Relaxed surfaces of OsRh2Pt3Ni2CoIr (P4mm)

Miller indices refer to the conventional cell with roughly a = 2.7 Å, c = 18.5 Å. A slab's termination, or an adsorbate's site, needn't be the most stable one. Unless it was free, the lattice is the bulk crystal's, which may come from another functional.

A (105) slab (4 Co, 4 Ir, 8 Ni, 4 Os, 12 Pt and 8 Rh atoms, net moment 11.1 μB), relaxed in r2SCAN with the first 20 atoms held:
40
Lattice="2.696 0 0 0 22.9296 0 0 0 21.1196" pbc="T T F"
Ni 1.348 9.703 6.034
Ir 0 11.885 5.999
Rh 1.348 14.291 6.05
Rh 1.348 18.84 6.037
Ni 1.348 0.591 6.114
Pt 0 2.922 6.082
Co 1.348 5.164 6.13
Pt 0 7.468 6.067
Os 0 16.571 6.142
Pt 0 21.328 6.139
Ir 0 10.298 8.121
Co 1.348 3.592 8.247
Pt 0 5.859 8.227
Ni 1.348 8.136 8.216
Rh 1.348 12.681 8.187
Os 0 15.014 8.215
Rh 1.348 17.288 8.201
Pt 0 1.307 8.252
Pt 0 19.741 8.318
Ni 1.348 21.972 8.273
Ir 0 8.744 10.284
Rh 1.348 11.12 10.339
Co 1.348 2.049 10.416
Pt 0 4.317 10.402
Ni 1.348 6.569 10.39
Os 0 13.43 10.444
Rh 1.348 15.699 10.37
Ni 1.348 20.406 10.448
Pt 0 22.697 10.415
Pt 0 18.147 10.483
Ir 0 7.191 12.437
Co 1.348 0.474 12.509
Ni 1.348 5.042 12.549
Rh 1.348 9.522 12.466
Os 0 11.858 12.459
Pt 0 2.705 12.577
Rh 1.348 14.108 12.583
Ni 1.348 18.812 12.633
Pt 0 21.042 12.562
Pt 0 16.548 12.668

A (105) slab with N added as an adsorbate (8 Co, 8 Ir, 1 N, 16 Ni, 8 Os, 24 Pt and 16 Rh atoms, net moment 23 μB), relaxed in r2SCAN with the first 40 atoms held:
81
Lattice="5.392 0 0 0 22.9296 0 0 0 21.1196" pbc="T T F"
Ni 1.348 9.703 6.034
Ni 4.044 9.703 6.034
Ir 0 11.885 5.999
Ir 2.696 11.885 5.999
Rh 1.348 14.291 6.05
Rh 4.044 14.291 6.05
Rh 1.348 18.84 6.037
Rh 4.044 18.84 6.037
Ni 1.348 0.591 6.114
Ni 4.044 0.591 6.114
Pt 0 2.922 6.082
Pt 2.696 2.922 6.082
Co 1.348 5.164 6.13
Co 4.044 5.164 6.13
Pt 0 7.468 6.067
Pt 2.696 7.468 6.067
Os 0 16.571 6.142
Os 2.696 16.571 6.142
Pt 0 21.328 6.139
Pt 2.696 21.328 6.139
Ir 0 10.298 8.121
Ir 2.696 10.298 8.121
Co 1.348 3.592 8.247
Co 4.044 3.592 8.247
Pt 0 5.859 8.227
Pt 2.696 5.859 8.227
Ni 1.348 8.136 8.216
Ni 4.044 8.136 8.216
Rh 1.348 12.681 8.187
Rh 4.044 12.681 8.187
Os 0 15.014 8.215
Os 2.696 15.014 8.215
Rh 1.348 17.288 8.201
Rh 4.044 17.288 8.201
Pt 0 1.307 8.252
Pt 2.696 1.307 8.252
Pt 0 19.741 8.318
Pt 2.696 19.741 8.318
Ni 1.348 21.972 8.273
Ni 4.044 21.972 8.273
Ir 0.009 8.745 10.283
Ir 2.687 8.745 10.283
Rh 1.348 11.116 10.318
Co 1.348 2.031 10.415
Co 4.044 2.034 10.418
Pt 0.001 4.301 10.404
Pt 2.695 4.301 10.404
Ni 1.348 6.557 10.376
Ni 4.044 6.555 10.384
Rh 4.044 11.129 10.38
Os 0.011 13.425 10.438
Os 2.685 13.425 10.438
Rh 1.348 15.706 10.362
Rh 4.044 15.706 10.364
Pt 2.7 22.682 10.409
Pt 5.388 22.682 10.409
Pt 0 18.151 10.478
Pt 2.696 18.151 10.478
Ni 1.348 20.407 10.455
Ni 4.044 20.404 10.455
Ir 0 7.144 12.428
Ir 2.696 7.144 12.428
Rh 4.044 9.434 12.43
Co 1.348 0.455 12.513
Ni 4.044 4.99 12.55
Rh 1.348 9.434 12.54
Os 2.766 11.892 12.519
Os 5.322 11.892 12.519
Co 4.044 0.448 12.578
Pt 2.698 2.662 12.576
Pt 5.391 2.662 12.576
Ni 1.348 4.996 12.551
Rh 4.044 14.145 12.58
Rh 1.348 14.186 12.569
Ni 1.348 18.824 12.629
Ni 4.044 18.822 12.63
Pt 2.699 21.05 12.574
Pt 5.389 21.05 12.574
Pt 2.698 16.571 12.67
Pt 5.39 16.571 12.67
N 1.348 11.154 13.565

A (105) slab with N added as an adsorbate (8 Co, 8 Ir, 1 N, 16 Ni, 8 Os, 24 Pt and 16 Rh atoms, net moment 22.7 μB), relaxed in r2SCAN with the first 40 atoms held:
81
Lattice="5.392 0 0 0 22.9296 0 0 0 21.1196" pbc="T T F"
Pt 0 16.53 5.947
Pt 2.696 16.53 5.947
Pt 0 2.676 6.033
Pt 2.696 2.676 6.033
Ni 1.348 18.788 5.963
Ni 4.044 18.788 5.963
Pt 0 21.011 6.041
Pt 2.696 21.011 6.041
Co 1.348 0.445 6.096
Co 4.044 0.445 6.096
Ni 1.348 5.02 6.069
Ni 4.044 5.02 6.069
Rh 1.348 9.511 6.139
Rh 4.044 9.511 6.139
Rh 1.348 14.091 6.057
Rh 4.044 14.091 6.057
Ir 0 7.169 6.171
Ir 2.696 7.169 6.171
Os 0 11.853 6.165
Os 2.696 11.853 6.165
Pt 0 18.156 8.121
Pt 2.696 18.156 8.121
Co 1.348 2.007 8.192
Co 4.044 2.007 8.192
Pt 0 4.274 8.211
Pt 2.696 4.274 8.211
Ni 1.348 6.551 8.223
Ni 4.044 6.551 8.223
Os 0 13.429 8.223
Os 2.696 13.429 8.223
Rh 1.348 15.703 8.237
Rh 4.044 15.703 8.237
Ni 1.348 20.387 8.166
Ni 4.044 20.387 8.166
Pt 0 22.651 8.187
Pt 2.696 22.651 8.187
Ir 0 8.713 8.318
Ir 2.696 8.713 8.318
Rh 1.348 11.096 8.252
Rh 4.044 11.096 8.252
Pt 0.001 1.303 10.345
Pt 2.695 1.303 10.345
Pt 0.001 19.722 10.277
Pt 2.695 19.722 10.277
Co 1.348 3.551 10.366
Co 4.044 3.552 10.369
Pt 0.003 5.827 10.377
Pt 2.693 5.827 10.377
Ni 1.348 8.107 10.395
Ni 4.044 8.109 10.396
Rh 1.348 12.682 10.394
Rh 4.044 12.679 10.398
Os 0.017 15.025 10.425
Os 2.679 15.025 10.425
Rh 1.348 17.293 10.394
Ni 1.348 21.974 10.391
Ni 4.044 21.97 10.388
Ir 2.698 10.269 10.479
Ir 5.39 10.269 10.479
Rh 4.044 17.279 10.459
Ni 1.348 0.608 12.504
Ni 4.044 0.602 12.499
Pt 0.004 2.917 12.531
Pt 2.692 2.917 12.531
Co 4.044 5.117 12.496
Co 1.348 5.153 12.529
Pt 0.002 7.427 12.546
Pt 2.694 7.427 12.546
Rh 4.044 18.943 12.522
Pt 2.697 21.338 12.503
Pt 5.391 21.338 12.503
Ni 1.348 9.656 12.565
Ni 4.044 9.657 12.563
Ir 2.698 11.838 12.592
Ir 5.39 11.838 12.592
Rh 1.348 14.182 12.556
Rh 4.044 14.242 12.566
Os 2.766 16.513 12.551
Os 5.322 16.513 12.551
Rh 1.348 18.952 12.609
N 1.348 17.256 13.606

A (105) slab with O added as an adsorbate (8 Co, 8 Ir, 16 Ni, 1 O, 8 Os, 24 Pt and 16 Rh atoms, net moment 23 μB), relaxed in r2SCAN with the first 40 atoms held:
81
Lattice="5.392 0 0 0 22.9296 0 0 0 21.1196" pbc="T T F"
Ni 1.348 9.703 6.034
Ni 4.044 9.703 6.034
Ir 0 11.885 5.999
Ir 2.696 11.885 5.999
Rh 1.348 14.291 6.05
Rh 4.044 14.291 6.05
Rh 1.348 18.84 6.037
Rh 4.044 18.84 6.037
Ni 1.348 0.591 6.114
Ni 4.044 0.591 6.114
Pt 0 2.922 6.082
Pt 2.696 2.922 6.082
Co 1.348 5.164 6.13
Co 4.044 5.164 6.13
Pt 0 7.468 6.067
Pt 2.696 7.468 6.067
Os 0 16.571 6.142
Os 2.696 16.571 6.142
Pt 0 21.328 6.139
Pt 2.696 21.328 6.139
Ir 0 10.298 8.121
Ir 2.696 10.298 8.121
Co 1.348 3.592 8.247
Co 4.044 3.592 8.247
Pt 0 5.859 8.227
Pt 2.696 5.859 8.227
Ni 1.348 8.136 8.216
Ni 4.044 8.136 8.216
Rh 1.348 12.681 8.187
Rh 4.044 12.681 8.187
Os 0 15.014 8.215
Os 2.696 15.014 8.215
Rh 1.348 17.288 8.201
Rh 4.044 17.288 8.201
Pt 0 1.307 8.252
Pt 2.696 1.307 8.252
Pt 0 19.741 8.318
Pt 2.696 19.741 8.318
Ni 1.348 21.972 8.273
Ni 4.044 21.972 8.273
Ir 2.708 8.743 10.281
Ir 5.38 8.743 10.281
Rh 4.044 11.114 10.32
Co 1.348 2.035 10.413
Co 4.044 2.034 10.418
Pt 0 4.302 10.404
Pt 2.696 4.302 10.404
Ni 1.348 6.558 10.383
Ni 4.044 6.553 10.379
Rh 1.348 11.13 10.379
Os 2.719 13.422 10.44
Os 5.369 13.422 10.44
Rh 1.348 15.702 10.363
Rh 4.044 15.706 10.36
Pt 0.004 22.683 10.41
Pt 2.692 22.683 10.41
Pt 0 18.149 10.479
Pt 2.696 18.149 10.479
Ni 1.348 20.405 10.455
Ni 4.044 20.405 10.454
Ir 2.703 7.156 12.425
Ir 5.385 7.156 12.425
Rh 1.348 9.447 12.431
Co 4.044 0.459 12.514
Ni 1.348 5.009 12.549
Rh 4.044 9.472 12.523
Os 0.089 11.893 12.521
Os 2.607 11.893 12.521
Co 1.348 0.452 12.572
Pt 0.003 2.668 12.577
Pt 2.693 2.668 12.577
Ni 4.044 5.001 12.551
Rh 1.348 14.152 12.568
Rh 4.044 14.168 12.572
Ni 1.348 18.82 12.629
Ni 4.044 18.82 12.63
Pt 0.003 21.049 12.574
Pt 2.693 21.049 12.574
Pt 0.002 16.565 12.67
Pt 2.694 16.565 12.67
O 4.044 11.223 13.703

A (105) slab with O added as an adsorbate (8 Co, 8 Ir, 16 Ni, 1 O, 8 Os, 24 Pt and 16 Rh atoms, net moment 22.6 μB), relaxed in r2SCAN with the first 40 atoms held:
81
Lattice="5.392 0 0 0 22.9296 0 0 0 21.1196" pbc="T T F"
Pt 0 16.53 5.947
Pt 2.696 16.53 5.947
Pt 0 2.676 6.033
Pt 2.696 2.676 6.033
Ni 1.348 18.788 5.963
Ni 4.044 18.788 5.963
Pt 0 21.011 6.041
Pt 2.696 21.011 6.041
Co 1.348 0.445 6.096
Co 4.044 0.445 6.096
Ni 1.348 5.02 6.069
Ni 4.044 5.02 6.069
Rh 1.348 9.511 6.139
Rh 4.044 9.511 6.139
Rh 1.348 14.091 6.057
Rh 4.044 14.091 6.057
Ir 0 7.169 6.171
Ir 2.696 7.169 6.171
Os 0 11.853 6.165
Os 2.696 11.853 6.165
Pt 0 18.156 8.121
Pt 2.696 18.156 8.121
Co 1.348 2.007 8.192
Co 4.044 2.007 8.192
Pt 0 4.274 8.211
Pt 2.696 4.274 8.211
Ni 1.348 6.551 8.223
Ni 4.044 6.551 8.223
Os 0 13.429 8.223
Os 2.696 13.429 8.223
Rh 1.348 15.703 8.237
Rh 4.044 15.703 8.237
Ni 1.348 20.387 8.166
Ni 4.044 20.387 8.166
Pt 0 22.651 8.187
Pt 2.696 22.651 8.187
Ir 0 8.713 8.318
Ir 2.696 8.713 8.318
Rh 1.348 11.096 8.252
Rh 4.044 11.096 8.252
Pt 2.697 1.303 10.345
Pt 5.391 1.303 10.345
Pt 2.697 19.725 10.278
Pt 5.391 19.725 10.278
Co 1.348 3.551 10.371
Co 4.044 3.551 10.367
Pt 2.7 5.827 10.379
Pt 5.389 5.827 10.379
Ni 1.348 8.109 10.396
Ni 4.044 8.11 10.395
Rh 1.348 12.682 10.401
Rh 4.044 12.682 10.39
Os 2.719 15.027 10.425
Os 5.369 15.027 10.425
Rh 4.044 17.289 10.394
Ni 1.348 21.971 10.383
Ni 4.044 21.975 10.389
Ir 0.001 10.271 10.48
Ir 2.695 10.271 10.48
Rh 1.348 17.279 10.453
Ni 1.348 0.588 12.5
Ni 4.044 0.601 12.502
Pt 2.7 2.913 12.532
Pt 5.388 2.913 12.532
Co 1.348 5.114 12.495
Co 4.044 5.15 12.53
Pt 2.699 7.428 12.545
Pt 5.389 7.428 12.545
Os 0.09 16.521 12.548
Os 2.606 16.521 12.548
Rh 1.348 18.928 12.525
Pt 0 21.327 12.496
Pt 2.696 21.327 12.496
Ni 1.348 9.66 12.564
Ni 4.044 9.661 12.564
Ir 0.002 11.845 12.594
Ir 2.694 11.845 12.594
Rh 1.348 14.235 12.556
Rh 4.044 14.207 12.555
Rh 4.044 18.909 12.595
O 4.044 17.184 13.741
